Relaxed structures from a DFT study of NH2 adsorbed on Hf/N-terminated HfN(100)

They can include metastable forms and reference structures, such as a clean host or a free molecule. Learned potentials proposed many of the starting structures, and made any amorphous part.

A slab (H2Hf40N41), relaxed in rev-vdW-DF2 with the first 40 atoms held:
83
Lattice="10.1277 0 0 0 10.1277 0 0 0 22.5" pbc="T T F"
N 0.01 0 6
Hf 5.074 0 6
N 3.048 1.013 6
Hf 8.112 1.013 6
Hf 1.023 2.026 6
N 6.087 2.026 6
Hf 4.061 3.038 6
N 9.125 3.038 6
N 2.035 4.051 6
Hf 7.099 4.051 6
Hf 0.01 5.064 6
N 5.074 5.064 6
Hf 3.048 6.077 6
N 8.112 6.077 6
N 1.023 7.089 6
Hf 6.087 7.089 6
N 4.061 8.102 6
Hf 9.125 8.102 6
Hf 2.035 9.115 6
N 7.099 9.115 6
Hf 0.01 0 8.265
N 5.074 0 8.265
Hf 3.048 1.013 8.265
N 8.112 1.013 8.265
N 1.023 2.026 8.265
Hf 6.087 2.026 8.265
N 4.061 3.038 8.265
Hf 9.125 3.038 8.265
Hf 2.035 4.051 8.265
N 7.099 4.051 8.265
N 0.01 5.064 8.265
Hf 5.074 5.064 8.265
N 3.048 6.077 8.265
Hf 8.112 6.077 8.265
Hf 1.023 7.089 8.265
N 6.087 7.089 8.265
Hf 4.061 8.102 8.265
N 9.125 8.102 8.265
N 2.035 9.115 8.265
Hf 7.099 9.115 8.265
N 0.014 0.004 10.546
Hf 8.124 1.012 10.529
Hf 1.03 2.043 10.54
Hf 4.058 3.054 10.506
Hf 7.089 4.061 10.539
Hf 0.021 5.054 10.539
Hf 3.051 6.061 10.506
Hf 6.079 7.072 10.54
Hf 9.113 8.103 10.529
Hf 2.027 9.119 10.519
N 7.095 9.111 10.546
Hf 5.082 10.124 10.519
N 3.055 1.018 10.557
N 6.086 2.027 10.557
N 9.122 3.04 10.564
N 2.043 4.056 10.611
N 5.066 5.059 10.611
N 8.115 6.075 10.564
N 1.024 7.088 10.557
N 4.054 8.097 10.557
Hf 0.006 0.003 12.706
Hf 3.046 0.997 12.701
Hf 6.103 2.006 12.702
N 4.093 2.947 12.704
Hf 9.14 3.04 12.723
Hf 8.097 6.075 12.723
N 3.016 6.167 12.704
Hf 1.006 7.109 12.702
Hf 4.063 8.118 12.701
Hf 7.104 9.112 12.706
N 2.032 9.117 12.845
N 5.077 10.125 12.846
N 8.12 1.014 12.858
N 1.041 2.04 12.864
N 7.085 4.048 12.863
Hf 2.098 4.074 12.871
Hf 5.011 5.041 12.871
N 0.024 5.067 12.863
N 6.069 7.075 12.864
N 9.117 8.101 12.858
N 3.555 4.558 14.656
H 3.815 3.773 15.265
H 3.294 5.341 15.265

A slab (H2Hf40N41), relaxed in rev-vdW-DF2 with the first 40 atoms held:
83
Lattice="10.1277 0 0 0 10.1277 0 0 0 22.5" pbc="T T F"
N 0.01 0 6
Hf 5.074 0 6
N 3.048 1.013 6
Hf 8.112 1.013 6
Hf 1.023 2.026 6
N 6.087 2.026 6
Hf 4.061 3.038 6
N 9.125 3.038 6
N 2.035 4.051 6
Hf 7.099 4.051 6
Hf 0.01 5.064 6
N 5.074 5.064 6
Hf 3.048 6.077 6
N 8.112 6.077 6
N 1.023 7.089 6
Hf 6.087 7.089 6
N 4.061 8.102 6
Hf 9.125 8.102 6
Hf 2.035 9.115 6
N 7.099 9.115 6
Hf 0.01 0 8.265
N 5.074 0 8.265
Hf 3.048 1.013 8.265
N 8.112 1.013 8.265
N 1.023 2.026 8.265
Hf 6.087 2.026 8.265
N 4.061 3.038 8.265
Hf 9.125 3.038 8.265
Hf 2.035 4.051 8.265
N 7.099 4.051 8.265
N 0.01 5.064 8.265
Hf 5.074 5.064 8.265
N 3.048 6.077 8.265
Hf 8.112 6.077 8.265
Hf 1.023 7.089 8.265
N 6.087 7.089 8.265
Hf 4.061 8.102 8.265
N 9.125 8.102 8.265
N 2.035 9.115 8.265
Hf 7.099 9.115 8.265
Hf 5.075 0.001 10.53
Hf 8.118 1.01 10.527
Hf 1.038 2.052 10.534
Hf 4.037 3.05 10.52
Hf 7.099 4.051 10.529
Hf 0.034 5.052 10.52
Hf 3.033 6.05 10.533
Hf 6.081 7.092 10.527
Hf 9.124 8.101 10.53
Hf 2.036 9.115 10.531
N 7.099 9.115 10.546
N 0.016 0.009 10.558
N 3.049 1.015 10.557
N 6.079 2.029 10.559
N 9.128 3.04 10.557
N 2.035 4.051 10.586
N 5.071 5.062 10.557
N 8.12 6.073 10.559
N 1.022 7.087 10.557
N 4.055 8.093 10.558
Hf 3.054 1.002 12.709
Hf 6.094 2.02 12.706
Hf 9.114 3.038 12.709
Hf 5.084 5.064 12.708
Hf 8.105 6.082 12.706
Hf 1.017 7.1 12.709
Hf 4.064 8.105 12.71
Hf 7.099 9.115 12.71
Hf 0.007 10.124 12.71
N 1.022 2.028 12.84
N 4.074 3.03 12.782
N 10.125 5.072 12.783
N 3.049 6.074 12.84
N 5.074 0.004 12.855
N 8.116 1.012 12.855
N 7.099 4.051 12.852
N 6.083 7.09 12.854
N 9.124 8.098 12.855
N 2.036 9.115 12.855
Hf 2.036 4.051 13.022
N 2.038 4.053 15.1
H 1.677 3.312 15.702
H 2.404 4.795 15.698
